Relaxed structures: amorphous SiO2/HfO2 with an oxide layer of 75% Na and 25% Zr

Each slab has the added oxide between SiO2 below and HfO2 above. Learned potentials melted, quenched and relaxed it. DFT then relaxed only its middle, for up to 12 steps.

A slab (Hf24Na6O103Si24Zr2), relaxed in r2SCAN:
159
Lattice="10.5 0 0 0 10.5 0 0 0 28" pbc="T T F"
O 4.816 9.271 5.037
O 5.303 1.534 5.163
O 7.318 10.379 5.248
O 2.946 6.941 5.26
O 1.127 8.597 5.351
O 5.71 4.229 5.464
Si 5.718 0.02 5.61
O 1.994 0.681 5.68
O 5.503 6.865 5.745
O 0.053 6.23 5.827
Si 4.252 7.87 5.753
Si 1.434 7.113 5.946
Si 5.011 2.874 6.045
O 3.381 3.003 6.011
O 7.854 5.862 5.963
O 9.991 10.393 5.954
O 0.699 2.908 6.12
O 8.59 2.023 6.238
Si 1.025 9.971 6.179
Si 8.499 0.38 6.26
Si 6.28 5.552 6.251
Si 2.096 2.129 6.436
Si 9.253 5.872 6.795
Si 9.8 2.844 6.967
O 5.594 0.103 7.234
O 3.852 8.416 7.219
O 9.397 4.352 7.334
O 5.571 2.79 7.59
O 1.685 7.072 7.565
O 1.512 9.627 7.709
O 8.112 10.235 7.703
O 6.005 5.307 7.852
O 2.183 1.842 8.041
O 9.069 6.907 8.058
Si 2.499 8.381 8.101
O 10.091 1.973 8.304
Si 6.66 10.375 8.415
Si 5.738 3.947 8.728
Si 1.015 1.67 9.164
O 6.022 9.143 9.203
O 6.612 1.043 9.521
O 4.374 4.401 9.508
O 3 8.265 9.576
Si 8.75 6.622 9.687
O 6.739 3.375 9.803
O 1.146 0.257 9.977
O 7.295 7.24 10.035
O 8.403 5.093 10.168
O 1.32 2.804 10.338
Si 6.453 8.457 10.588
Na 4.655 0.484 10.725
Si 7.158 2.129 10.804
O 9.838 7.096 10.795
Si 4.265 4.93 11.042
O 8.559 1.25 11.118
Si 3.455 7.897 11.062
Na 9.858 3.327 11.345
O 3.355 6.285 11.271
O 5.02 8.252 11.336
Si 7.409 4.969 11.538
O 5.773 5.238 11.547
Si 1.65 10.387 11.515
O 7.359 9.341 11.566
O 2.763 1.123 11.742
Si 2.23 2.698 11.742
O 3.543 3.668 11.777
O 2.531 9.009 11.828
O 6.311 1.269 11.995
O 7.649 3.426 11.975
Si 7.684 0.304 12.191
Si 9.636 6.608 12.425
O 8.001 6.14 12.509
O 0.4 10.463 12.451
O 10.382 5.186 12.719
O 1.372 2.947 13.029
O 9.948 7.766 13.452
O 8.172 0.246 13.674
Zr 10.23 0.061 14.362
Zr 0.077 3.984 14.449
O 10.051 2.012 14.667
Na 7.662 2.47 14.768
Na 8.135 7.523 14.904
Na 2.957 2.57 14.952
Na 1.087 7.394 14.971
O 8.853 4.734 15.162
O 1.705 4.833 15.222
O 1.53 10.074 15.201
O 9.332 9.352 15.714
O 3.624 1.048 16.929
O 0.066 3.642 16.918
O 3.631 3.723 16.948
O 6.905 3.693 16.929
O 6.983 0.981 16.983
O 6.983 6.215 17.003
O 0.022 6.268 16.979
O 3.654 9.011 16.991
O 6.878 8.95 17.014
Hf 8.739 4.854 17.149
O 3.575 6.226 17.075
Hf 1.961 10.294 17.102
O 0.003 0.719 17.213
Hf 1.819 4.897 17.234
Hf 8.602 10.184 17.311
Hf 5.281 4.903 17.449
Hf 5.276 10.127 17.472
O 1.533 8.646 18.237
Hf 0.03 2.272 18.51
Hf 3.53 2.345 18.549
Hf 7.029 2.34 18.534
Hf 7.009 7.538 18.529
Hf 3.476 7.592 18.499
Hf 10.487 7.389 18.608
O 8.875 8.653 18.582
O 1.793 3.44 18.712
O 8.774 3.417 18.651
O 5.281 3.485 18.884
O 5.249 8.694 18.902
O 1.89 0.922 18.959
O 5.267 0.936 19.013
O 8.698 0.944 19.028
O 8.742 6.132 18.979
O 1.774 6.191 19.003
O 5.29 6.191 19.014
O 0.027 2.077 20.672
O 3.526 2.081 20.666
O 7.022 2.078 20.667
O 0.023 7.327 20.676
O 3.528 7.331 20.674
O 7.024 7.327 20.676
O 0.027 4.8 20.867
O 3.521 4.804 20.868
O 7.022 4.803 20.868
O 7.025 10.05 20.866
O 0.023 10.051 20.863
O 3.522 10.056 20.871
Hf 1.773 0.667 21.153
Hf 5.275 0.665 21.154
Hf 8.773 0.666 21.153
Hf 1.774 5.916 21.161
Hf 5.273 5.918 21.161
Hf 8.776 5.917 21.159
Hf 0.024 3.331 22.254
Hf 3.523 3.328 22.253
Hf 7.022 3.33 22.251
Hf 0.024 8.583 22.255
Hf 3.523 8.581 22.258
Hf 7.025 8.579 22.258
O 1.781 2.035 22.626
O 5.275 2.035 22.625
O 8.767 2.038 22.623
O 1.78 7.288 22.63
O 5.274 7.284 22.635
O 8.776 7.287 22.631
O 1.772 4.475 22.686
O 5.27 4.475 22.682
O 8.775 4.477 22.678
O 1.769 9.728 22.68
O 5.275 9.725 22.679
O 8.775 9.729 22.679

A slab (Hf24Na6O103Si24Zr2), relaxed in r2SCAN:
159
Lattice="10.5 0 0 0 10.5 0 0 0 28" pbc="T T F"
O 3.835 1.949 5.18
O 5.42 7.312 5.178
O 7.179 9.641 5.34
O 4.566 9.791 5.262
O 4.214 4.76 5.427
O 2.009 0.063 5.613
O 2.869 7.014 5.717
O 0.617 8.298 5.67
Si 5.799 8.831 5.745
O 9.753 10.49 5.672
Si 3.579 0.453 5.823
O 0.619 5.64 5.806
Si 4.319 6.324 5.922
O 7.817 1.751 6.029
Si 3.627 3.347 6.026
Si 8.202 0.136 6.152
O 2.006 3.444 6.203
Si 0.658 9.84 6.168
O 9.778 3.491 6.314
Si 1.352 7.005 6.266
Si 0.667 4.243 6.636
Si 8.435 2.931 7.014
O 5.976 8.555 7.338
O 3.978 0.544 7.401
O 4.425 3.103 7.421
O 7.401 4.099 7.537
O 4.625 6.351 7.525
O 8.092 10.269 7.746
O 0.725 9.852 7.777
O 1.272 7.04 7.899
O 0.771 4.534 8.234
Si 4.677 1.736 8.26
O 8.822 2.155 8.381
Si 5.634 7.336 8.351
O 6.238 1.427 8.584
O 9.306 6.029 8.617
Si 7.905 5.159 8.732
Si 7.788 0.97 8.795
Si 0.424 5.967 8.844
O 6.863 6.361 8.8
Si 1.288 9.845 9.28
O 2.783 9.25 9.37
O 5.187 8.139 9.674
O 1.148 0.873 9.831
O 4.092 2.02 9.789
O 7.878 4.388 10.126
O 7.815 0.171 10.181
O 0.344 8.93 10.291
O 0.868 5.847 10.392
O 3.2 6.82 10.397
Si 3.707 8.357 10.392
O 3.164 4.292 10.837
Na 7.495 7.861 10.788
Si 4.167 3.027 11.106
Si 2.349 5.656 11.089
Si 0.66 1.387 11.294
O 5.681 3.598 11.289
O 9.553 1.557 11.411
Si 6.977 4.592 11.495
Si 8.343 0.504 11.675
O 6.605 6.091 11.817
O 3.849 8.953 11.832
O 1.36 2.657 11.89
Si 0.135 9.189 11.89
O 9.057 9.547 12.144
O 0.96 0.055 12.3
Na 5.139 0.182 12.36
O 3.865 2.25 12.527
O 7.939 3.921 12.639
O 7.242 0.92 12.678
O 2.186 5.906 12.69
O 0.579 7.976 12.802
Na 5.11 7.227 13.01
Si 1.147 6.708 13.688
Zr 2.128 2.377 13.802
Na 2.994 9.287 13.917
Na 6.434 2.488 13.984
Hf 9.342 4.062 13.99
O 10.417 5.722 14.019
O 0.075 2.579 14.22
O 5.253 9.196 14.168
Na 9.383 0.578 14.463
O 1.944 7.372 14.924
O 2.356 0.76 14.996
O 2.685 3.777 15.057
Si 6.426 9.286 15.184
O 7.244 0.222 15.257
O 7.458 8.042 15.32
O 8.064 3.662 15.398
O 3.46 5.925 16.844
O 3.311 9.215 16.836
O 0.756 9.291 16.83
O 5.949 9.325 16.846
Hf 2.077 0.363 16.908
Hf 2.232 4.259 16.896
O 0.888 5.762 16.9
O 8.687 5.868 16.935
O 6.182 2.407 16.976
O 6.19 5.79 17.023
Hf 2.182 7.505 16.999
O 1.354 2.341 17.085
Hf 7.333 0.644 17.191
Hf 7.488 4.191 17.21
Zr 7.526 7.521 17.287
O 8.966 1.668 17.388
O 8.447 9.509 17.612
O 3.668 0.767 18.215
O 3.724 3.893 18.257
Hf 4.776 5.831 18.423
Hf 10.088 5.769 18.45
Hf 4.673 9.284 18.417
Hf 4.936 2.342 18.542
Hf 10.407 2.418 18.498
Hf 10.165 9.148 18.517
O 9.011 3.989 18.559
O 3.637 7.564 18.672
O 0.996 7.547 18.844
O 8.989 7.46 18.805
O 0.752 0.495 18.897
O 6.189 0.544 18.945
O 1.024 4.145 18.948
O 6.143 7.621 18.9
O 6.194 4.074 18.988
O 5.026 2.321 20.599
O 10.28 2.305 20.601
O 5.029 5.811 20.6
O 10.284 5.808 20.602
O 5.028 9.309 20.592
O 10.277 9.314 20.595
O 2.305 2.315 20.799
O 7.554 2.315 20.794
O 2.308 5.812 20.795
O 7.559 5.809 20.789
O 2.305 9.314 20.787
O 7.551 9.31 20.799
Hf 1.189 0.563 21.081
Hf 6.442 0.563 21.081
Hf 1.192 4.063 21.087
Hf 6.438 4.063 21.084
Hf 1.192 7.563 21.079
Hf 6.441 7.558 21.081
Hf 3.775 2.314 22.185
Hf 9.026 2.31 22.183
Hf 3.777 5.813 22.185
Hf 9.025 5.809 22.182
Hf 3.775 9.312 22.175
Hf 9.028 9.31 22.18
O 5.068 0.564 22.548
O 10.319 7.565 22.549
O 2.628 0.561 22.606
O 7.879 0.563 22.608
O 10.319 0.558 22.555
O 2.628 4.066 22.616
O 5.069 4.066 22.559
O 7.878 4.063 22.611
O 10.318 4.058 22.557
O 2.628 7.567 22.606
O 5.069 7.563 22.552
O 7.879 7.556 22.608

A slab (Hf24Na6O103Si24Zr2), relaxed in r2SCAN:
159
Lattice="10.5 0 0 0 10.5 0 0 0 28" pbc="T T F"
O 3.696 0.195 5.099
O 1.957 2.213 5.136
O 0.95 10.071 5.186
O 6.264 9.827 5.299
O 7.103 7.134 5.472
O 8.821 9.131 5.482
Si 2.177 0.62 5.559
O 6.562 4.452 5.567
O 9.173 5.46 5.563
O 1.336 4.87 5.653
O 0.394 7.495 5.814
O 3.919 3.954 5.911
Si 7.304 8.705 5.927
Si 5.102 0.3 5.955
Si 2.313 3.588 6.003
Si 7.601 5.665 6.009
Si 10.387 9.056 5.97
O 5.554 1.892 6.075
Si 0.138 5.901 6.163
Si 5.445 3.518 6.369
O 2.238 0.575 7.167
O 4.855 10.169 7.439
O 6.982 8.707 7.54
O 10.259 9.547 7.512
O 2.057 3.175 7.55
O 7.612 5.646 7.632
O 0.058 5.784 7.778
O 5.776 3.847 7.959
Si 1.889 1.726 8.235
O 4.657 7.613 8.345
Si 5.565 8.991 8.305
O 0.335 1.472 8.631
O 2.177 6.951 8.633
Si 6.919 4.729 8.763
Si 10.296 10.442 8.841
Na 3.911 4.26 8.88
Si 0.926 6.011 9.095
O 3.089 1.828 9.279
O 7.933 3.682 9.508
Si 3.492 7.319 9.514
O 8.909 0.03 9.615
O 1.637 4.624 9.651
O 5.815 9.506 9.803
O 0.968 9.752 9.754
O 6.15 5.527 9.878
O 0.129 6.599 10.374
O 3.216 8.647 10.41
O 3.532 6.025 10.623
Si 3.487 1.781 10.84
O 5.005 1.297 10.917
Si 2.483 4.783 11.049
Si 2.024 9.628 10.961
Si 8.787 0.619 11.139
Si 8.259 3.554 11.1
O 9.085 2.188 11.22
Si 5.796 10.372 11.176
O 3.254 3.357 11.322
O 2.539 0.618 11.426
O 9.313 4.685 11.547
O 7.29 0.309 11.555
Si 10.402 5.831 11.832
O 9.962 0.031 12.023
Na 6.198 5.868 12.145
O 7.014 3.536 12.163
O 1.415 5.18 12.172
O 1.459 9.006 12.34
O 5.225 9.571 12.442
O 9.907 6.71 13.026
Si 0.388 9.976 13.214
Na 3.389 8.015 13.621
Si 6.44 3.16 13.695
O 5.574 1.78 13.781
O 5.232 4.237 13.985
O 1.213 0.512 14.119
O 9.975 9.132 14.191
O 7.637 10.277 14.323
Zr 5.698 10.362 14.311
O 6.258 6.62 14.403
Na 10.289 3.153 14.758
O 7.628 3.255 14.776
O 3.794 9.893 14.877
Hf 10.285 7.246 14.956
Na 3.455 2.265 15.075
O 0.809 5.288 15.056
O 1.68 7.823 15.173
Si 6.876 7.512 15.58
O 8.417 7.855 15.672
Hf 5.18 5.155 15.761
Hf 1.993 9.916 15.784
O 6.018 8.877 15.903
Hf 8.691 10.243 15.986
O 3.888 6.702 16.115
O 9.395 1.588 16.195
O 3.488 4.165 16.494
Zr 1.975 5.894 16.461
O 0.056 9.522 16.616
O 6.852 0.951 16.688
O 2.536 1.047 16.791
Hf 7.89 2.819 16.895
O 6.349 6.674 16.898
O 10.48 6.787 17.006
O 6.366 4.191 17.058
Hf 4.652 8.252 17.403
O 2.823 8.962 17.449
O 9.104 4.189 17.71
O 8.375 9.699 18.118
O 1.534 4.822 18.172
Na 10.319 1.54 18.391
O 4.984 9.947 18.441
Hf 10.359 8.771 18.489
Hf 2.964 0.362 18.649
Hf 6.799 0.357 18.616
Hf 3.227 3.572 18.581
Hf 10.127 5.612 18.637
Hf 6.412 5.664 18.716
O 7.946 2.006 18.89
O 4.468 1.939 18.988
O 5.097 7.221 19.03
O 1.114 10.075 19.02
O 1.779 2.164 19.113
O 4.795 4.632 19.074
O 8.381 6.756 19.059
O 0.971 7.263 19.168
O 3.056 0.649 20.733
O 6.561 0.649 20.733
O 10.06 0.649 20.734
O 3.064 5.9 20.733
O 6.566 5.899 20.73
O 10.061 5.898 20.732
O 3.065 3.176 20.933
O 6.567 3.178 20.93
O 10.064 3.177 20.931
O 3.064 8.428 20.927
O 6.563 8.427 20.925
O 10.064 8.427 20.928
Hf 1.313 2.065 21.219
Hf 4.816 2.067 21.218
Hf 8.314 2.064 21.219
Hf 1.314 7.316 21.215
Hf 4.813 7.315 21.213
Hf 8.313 7.315 21.212
Hf 3.065 4.651 22.32
Hf 6.567 4.654 22.318
Hf 10.064 4.651 22.319
Hf 3.062 9.902 22.318
Hf 6.562 9.899 22.317
Hf 10.062 9.901 22.318
O 1.311 0.696 22.692
O 4.811 0.698 22.689
O 8.312 0.698 22.694
O 1.313 3.505 22.747
O 4.817 3.507 22.744
O 8.315 3.508 22.744
O 1.315 5.946 22.688
O 4.816 5.947 22.687
O 8.314 5.95 22.691
O 1.313 8.756 22.74
O 4.814 8.755 22.741
O 8.311 8.757 22.737

A slab (Hf24Na6O103Si24Zr2), relaxed in r2SCAN:
159
Lattice="10.5 0 0 0 10.5 0 0 0 29" pbc="T T F"
O 8.274 3.358 5.488
O 6.327 1.685 5.57
O 5.627 4.313 5.804
O 10.084 5.055 5.897
O 4.597 10.316 5.93
O 1.891 0.118 6.029
Si 6.782 3.162 6.06
O 0.167 2.249 6.203
Si 9.652 3.538 6.344
O 9.786 10.264 6.329
O 1.067 7.062 6.35
O 9.02 7.674 6.37
O 7.184 9.766 6.432
Si 5.993 0.391 6.497
O 3.303 5.57 6.645
O 3.271 8.268 6.569
Si 3.222 9.884 6.65
Si 0.534 0.724 6.732
Si 10.114 6.482 6.708
Si 8.67 9.215 6.86
Si 4.653 4.762 7.069
Si 2.508 6.942 7.062
O 6.888 3.154 7.688
O 4.352 3.371 7.906
O 9.363 3.619 7.928
O 5.704 0.952 8.021
O 5.41 5.811 8.035
O 3.261 10.345 8.202
O 9.987 6.098 8.3
O 0.81 0.624 8.361
Si 5.638 2.513 8.495
O 8.748 9.251 8.482
O 2.224 7.022 8.654
Si 9.175 4.836 8.966
O 6.569 7.898 8.98
O 7.698 5.417 9.23
Si 6.348 6.304 9.235
Si 2.168 0.381 9.251
Si 7.92 8.548 9.66
O 1.927 9.415 10.048
Na 10.479 2.103 10.144
O 5.527 2.652 10.076
Si 2.206 7.82 10.102
O 2.289 1.618 10.197
O 9.826 4.901 10.474
O 8.827 7.497 10.485
O 8.023 1.972 10.632
O 7.379 9.732 10.58
O 5.608 6.097 10.668
O 0.951 7.09 10.777
O 3.517 7.547 11.049
Si 10.005 6.524 11.095
Si 6.559 2.558 11.349
Si 7.76 0.525 11.414
Na 3.495 3.074 11.388
Si 4.684 6.72 11.868
O 6.363 1.059 12.083
O 6.526 3.794 12.244
O 9.046 0.284 12.33
O 9.874 6.408 12.649
Na 8.471 4.488 12.654
O 4.005 5.603 12.841
O 5.58 7.732 12.795
Na 4.627 10.258 13.036
O 3.392 1.843 13.197
O 7.88 8.797 13.53
Na 1.37 1.137 13.764
Si 8.909 10.025 13.797
O 7.526 6.225 14.006
Si 6.764 7.644 13.993
O 10.486 9.672 14.039
Si 3.712 5.04 14.392
O 9.77 4.337 14.458
O 2.185 4.499 14.472
Si 4.082 2.164 14.585
O 4.7 3.714 14.603
Zr 9.534 6.302 14.656
O 8.41 0.563 14.88
O 4.973 0.852 15.052
O 2.388 9.905 15.081
O 0.805 7.584 15.318
Si 0.948 9.198 15.3
O 6.1 8.049 15.405
O 3.948 6.165 15.528
O 0.338 1.992 15.664
Hf 0.768 3.914 15.752
O 3.128 2.139 15.942
Na 6.697 3.575 15.928
O 8.675 7.575 16.016
Hf 3.777 0.051 16.556
Hf 9.353 1.069 16.602
O 10.32 5.594 16.564
O 0.175 9.627 16.706
O 8.492 2.788 17.2
Zr 4.168 7.28 17.205
Hf 7.198 8.276 17.213
Hf 10.385 7.473 17.36
O 2.69 8.731 17.442
O 7.916 10.166 17.405
O 1.875 3.996 17.548
O 5.217 9.237 17.478
O 5.09 3.964 17.561
Hf 3.521 2.798 17.891
O 4.868 1.256 17.953
O 6.041 6.667 18.008
O 2.425 0.883 18.066
O 8.826 7.978 18.466
O 9.85 1.106 18.652
O 3.592 6.158 18.719
O 0.962 6.753 18.832
Hf 1.994 9.798 19.097
Hf 8.691 2.776 19.169
Hf 5.415 5.065 19.15
Hf 5.657 0.009 19.314
Hf 1.679 5.047 19.282
Hf 8.812 9.958 19.293
O 7.359 1.18 19.561
O 0.025 3.824 19.708
O 3.572 3.794 19.718
O 7.086 3.976 19.689
O 6.962 9.05 19.722
O 0.183 9.24 19.749
O 3.79 9.434 19.799
O 1.868 5.141 21.392
O 5.369 5.145 21.393
O 8.861 5.146 21.394
O 1.868 10.39 21.387
O 5.369 10.393 21.388
O 8.859 10.394 21.388
O 1.871 2.615 21.582
O 5.373 2.617 21.588
O 8.871 2.618 21.586
O 1.87 7.864 21.584
O 5.371 7.866 21.588
O 8.869 7.867 21.586
Hf 0.121 3.73 21.874
Hf 3.621 3.73 21.874
Hf 7.12 3.735 21.877
Hf 0.121 8.978 21.87
Hf 3.622 8.979 21.871
Hf 7.12 8.984 21.874
Hf 1.871 1.143 22.97
Hf 5.372 1.144 22.974
Hf 8.87 1.145 22.972
Hf 1.871 6.393 22.974
Hf 5.372 6.394 22.978
Hf 8.869 6.395 22.977
O 0.119 5.099 23.345
O 3.621 5.099 23.347
O 0.118 10.349 23.34
O 3.62 10.348 23.342
O 7.119 10.35 23.35
O 0.122 2.29 23.399
O 3.62 2.289 23.4
O 7.122 2.292 23.4
O 7.118 5.101 23.355
O 0.121 7.541 23.4
O 3.62 7.541 23.401
O 7.122 7.543 23.402

A slab (Hf24Na6O103Si24Zr2), relaxed in r2SCAN:
159
Lattice="10.5 0 0 0 10.5 0 0 0 29" pbc="T T F"
O 10.432 10.447 5.393
O 2.629 0.649 5.494
O 0.204 5.222 5.491
O 7.85 9.579 5.516
O 2.8 4.302 5.61
O 0.784 2.546 5.671
O 5.471 4.987 5.722
O 8.093 5.905 5.682
O 9.876 7.841 5.844
O 6.049 7.687 5.875
O 5.212 10.276 5.89
Si 1.084 0.961 5.974
Si 1.238 4.073 6.072
Si 9.383 9.387 6.086
O 4.524 2.376 6.206
Si 6.55 6.152 6.189
Si 9.622 6.257 6.191
Si 4.257 4.004 6.306
Si 6.425 9.243 6.274
Si 4.026 0.804 6.362
O 1.032 0.646 7.562
O 1.184 4.244 7.684
O 9.28 9.691 7.691
O 6.723 6.075 7.783
O 9.85 6.064 7.81
O 3.598 0.367 7.896
O 4.113 4.438 7.863
O 6.734 9.429 7.876
O 4.387 7.276 8.482
Si 8.024 10.09 8.639
Si 2.177 0.593 8.684
O 7.815 1.216 8.73
Si 0.467 5.274 8.704
O 5.628 2.714 9.009
Si 5.722 6.664 8.983
Si 4.778 4.111 9.262
O 2.067 2.002 9.424
Na 9.998 1.902 9.486
O 1.481 6.138 9.608
Na 4.224 9.03 9.725
Si 6.706 1.851 9.831
O 10.226 4.315 9.834
O 2.063 9.916 9.802
O 5.684 5.266 9.882
O 6.384 7.759 10.034
O 3.419 4.066 10.114
O 8.254 9.434 10.098
O 5.901 0.68 10.609
Si 2.725 2.771 10.69
O 7.569 2.718 10.877
O 0.569 8.096 10.914
O 10.457 0.373 11.054
Si 1.45 6.768 11.121
Si 7.351 8.491 11.08
Si 0.972 9.681 11.087
Si 0.207 4.211 11.384
O 3.782 1.99 11.561
O 1.43 3.187 11.584
O 2.875 6.92 11.879
O 0.625 5.638 12.049
O 8.011 7.338 12.023
Si 5.555 0.123 12.127
O 6.681 9.458 12.219
O 4.115 9.874 12.184
Si 7.954 3.38 12.322
O 9.582 3.517 12.258
O 7.353 4.848 12.419
O 5.46 6.663 12.395
O 3.808 4.543 12.61
O 1.643 9.522 12.581
Si 3.991 6.118 12.813
Si 6.99 6.357 12.854
Na 0.131 1.377 13.123
Si 2.932 10.139 13.324
O 5.515 1.151 13.385
Zr 3.855 2.73 13.486
O 7.704 2.438 13.556
O 2.501 1.161 13.65
O 3.921 6.358 14.446
O 7.048 6.528 14.467
O 2.31 3.585 14.607
O 5.541 3.821 14.602
Hf 0.63 4.823 14.787
O 3.389 9.503 14.753
O 10.003 6.392 14.904
O 9.839 3.471 14.999
Hf 6.528 1.993 15.123
O 4.259 1.933 15.543
O 8.377 0.863 15.552
Zr 5.252 5.425 15.636
Hf 8.506 6.927 16.08
Hf 4.127 10.446 16.344
O 6.091 0.395 16.442
Hf 9.323 2.319 16.547
Hf 2.642 2.879 16.486
O 9.367 8.653 16.629
O 0.822 1.932 16.662
O 7.389 3.026 16.7
O 1.247 4.639 16.673
O 6.958 5.598 16.753
O 6.922 8.24 16.777
O 3.973 4.33 16.991
Hf 8.003 10.015 17.067
O 2.956 1.074 17.571
O 9.408 5.991 17.761
O 4.442 9.196 17.816
O 9.507 0.68 17.991
O 4.592 6.54 18.172
Hf 7.58 4.542 18.29
O 9.371 3.446 18.362
Na 2.704 8.07 18.394
Hf 0.953 1.104 18.541
Hf 0.411 4.854 18.48
Hf 5.928 8.035 18.499
Na 5.568 1.45 18.654
Na 10.173 8.234 18.691
O 5.831 3.735 18.795
O 1.839 3.103 18.97
Hf 4.157 4.862 18.959
O 1.825 6.171 19.046
O 7.102 9.803 19.003
O 1.428 9.824 19.141
O 7.214 6.421 19.282
O 5.511 8.272 20.546
O 0.356 1.255 20.712
O 0.314 4.715 20.667
O 5.312 5.188 20.681
O 0.32 8.062 20.815
O 2.815 8.208 20.817
O 5.627 1.242 20.875
O 2.893 4.746 20.877
O 2.832 1.09 20.963
Hf 1.992 2.953 21.104
Hf 1.786 6.408 21.123
Hf 6.819 9.903 21.11
O 8.087 4.446 21.166
Hf 1.704 9.904 21.187
Hf 7.028 6.273 21.294
O 8.063 8.298 21.337
O 8.138 0.814 21.762
Hf 4.302 8.181 22.232
Hf 6.939 2.751 22.253
Hf 9.666 4.632 22.35
Hf 4.422 4.882 22.386
Hf 9.724 7.973 22.388
Hf 4.354 0.994 22.484
Hf 9.899 1.294 22.483
O 0.663 2.958 22.63
O 3.578 2.958 22.555
O 0.472 6.384 22.692
O 3.159 6.499 22.721
O 5.651 6.71 22.668
O 5.597 9.717 22.68
O 8.532 6.324 22.811
O 3.048 9.841 22.793
O 0.07 9.869 22.836
O 8.75 2.904 23.192
O 6.11 4.237 23.172
O 5.88 1.685 23.492

A slab (Hf24Na6O103Si24Zr2), relaxed in r2SCAN:
159
Lattice="10.5 0 0 0 10.5 0 0 0 28" pbc="T T F"
O 8.019 7.15 5.128
O 6.321 9.27 5.234
O 5.318 6.712 5.38
O 4.869 4.063 5.521
O 8.17 0.663 5.584
Si 6.573 7.713 5.706
O 5.598 1.404 5.755
O 0.346 6.641 5.776
O 3.066 2.214 5.934
Si 6.651 0.181 6.02
O 2.818 5.676 6.027
Si 4.449 5.534 6.121
O 0.367 1.914 6.172
Si 9.285 6.987 6.167
Si 4.62 2.615 6.253
Si 9.27 1.555 6.449
O 8.524 3.012 6.353
O 1.88 10.378 6.499
Si 1.857 1.486 6.731
Si 1.638 6.504 6.777
O 9.398 8.479 6.819
O 8.886 5.684 7.049
O 2.342 7.92 7.097
O 6.735 7.722 7.326
Si 8.494 4.187 7.465
O 6.513 10.289 7.619
O 4.791 5.529 7.716
Si 1.972 9.331 7.732
O 9.37 0.597 7.772
O 4.869 2.918 7.855
Si 9.541 9.507 8.075
O 7.057 4.287 8.166
O 1.124 5.967 8.244
O 2.27 1.735 8.319
Si 6.81 8.898 8.436
O 9.59 3.572 8.493
Si 5.484 4.293 8.51
O 0.569 9.319 8.568
O 3.149 9.835 8.724
O 8.349 9 9.065
Si 3.184 0.86 9.372
O 7.45 2.061 9.734
O 5.882 8.597 9.684
O 4.733 1.232 9.753
Si 8.973 2.692 9.808
Si 1.733 5.826 9.793
O 2.855 4.762 9.932
O 10.051 1.527 10.147
O 5.503 3.824 10.088
Si 5.911 2.23 10.345
O 2.176 7.327 10.329
Na 8.544 6.252 10.448
O 2.311 1.119 10.711
O 0.349 5.553 10.755
O 8.983 3.802 11.007
Si 0.806 1.549 11.191
Si 5.891 8.408 11.303
O 1.023 3.121 11.546
O 4.546 7.602 11.64
Si 10.416 4.288 11.698
Si 2.931 7.8 11.704
Na 3.334 3.84 11.821
O 7.17 7.527 11.8
O 5.913 1.979 11.938
O 2.535 9.298 12.025
O 6.067 9.832 12.034
Na 0.25 8.78 12.307
O 0.512 0.595 12.426
Si 5.74 0.663 12.949
O 2.38 6.83 12.889
O 10.114 4.493 13.233
Zr 2.261 0.243 13.542
O 4.23 0.581 13.456
O 9.679 7.222 13.6
Hf 7.789 7.722 13.757
O 2.736 4.604 14
O 6.835 0.771 14.112
O 1.868 2.157 14.309
Si 2.472 6.186 14.376
O 1.46 9.314 14.556
O 7.65 5.935 14.679
O 8.933 9.282 14.723
Hf 9.647 5.471 14.887
Si 2.719 3.325 15.045
Na 6.192 3.953 15.141
O 1.051 6.416 15.177
O 4.201 2.803 15.336
O 3.637 6.717 15.321
O 6.614 8.291 15.257
Hf 0.082 8.344 15.559
Zr 7.553 10.367 15.803
Na 0.295 2.204 15.932
O 9.436 4.164 16.316
O 2.077 3.906 16.439
O 8.947 1.074 16.582
O 9.289 6.855 16.564
O 5.663 0.092 16.696
O 2.517 0.867 16.797
Hf 7.223 7.06 16.841
O 5.795 5.501 16.887
Hf 4.377 1.671 17.069
O 6.123 2.718 17.082
O 0.541 9.104 17.239
Hf 4.038 6.863 17.29
O 7.734 8.989 17.475
O 3.012 8.382 17.81
O 5.632 7.813 17.991
Hf 9.415 4.775 18.238
Hf 2.071 10.069 18.203
O 0.239 3.122 18.431
Hf 6.034 4.118 18.364
Hf 9.187 1.631 18.451
O 3.957 3.103 18.461
Hf 2.112 4.086 18.485
Hf 5.984 9.726 18.476
O 8.012 3.312 18.639
O 7.669 5.879 18.715
Na 9.566 8.395 18.75
O 4.168 0.325 18.849
O 3.68 5.615 18.778
O 0.662 5.64 18.852
O 0.404 0.559 18.972
O 7.495 0.567 18.983
O 2.283 4.459 20.559
O 5.778 4.46 20.562
O 9.287 4.463 20.561
O 2.278 9.71 20.554
O 5.788 9.711 20.555
O 9.282 9.712 20.554
O 2.287 1.738 20.742
O 5.781 1.739 20.747
O 9.284 1.738 20.748
O 5.783 6.987 20.75
O 2.284 6.984 20.752
O 9.281 6.987 20.75
Hf 0.534 0.619 21.035
Hf 4.033 0.621 21.033
Hf 7.532 0.621 21.036
Hf 0.532 5.868 21.044
Hf 4.032 5.868 21.044
Hf 7.532 5.871 21.041
Hf 2.285 3.203 22.14
Hf 5.782 3.204 22.143
Hf 9.286 3.204 22.141
Hf 2.283 8.454 22.139
Hf 5.784 8.455 22.138
Hf 9.283 8.458 22.139
O 0.537 4.497 22.519
O 4.028 4.494 22.518
O 7.533 4.497 22.512
O 0.532 9.748 22.509
O 4.03 9.745 22.501
O 7.535 9.75 22.51
O 0.536 2.054 22.561
O 4.032 2.051 22.568
O 7.532 2.057 22.564
O 0.531 7.307 22.567
O 4.035 7.304 22.57
O 7.531 7.307 22.568
